Relaxed crystal structures

V2Ni3Be (P63/mmc), relaxed in r2SCAN:
{"group": "P6_3/mmc", "cell": {"a": 4.677, "c": 7.015}, "sites": [["V", "4f", "1/3", "2/3", 0.0659], ["Be", "2a", 0, 0, 0], ["Ni", "6h", 0.8323, 0.6646, 0.25]]}

CoNi2B2 (C2/m), relaxed in r2SCAN:
{"group": "C2/m", "cell": {"a": 9.462, "b": 2.863, "c": 6.591, "beta": 109.89}, "sites": [["Ni", "4i", 0.1367, 0, -0.0002], ["Ni", "4i", 0.4001, 0, 0.3255], ["Co", "4i", 0.1415, 0, 0.3827], ["B", "4i", 0.539, 0, 0.1491], ["B", "4i", 0.7456, 0, 0.2518]]}
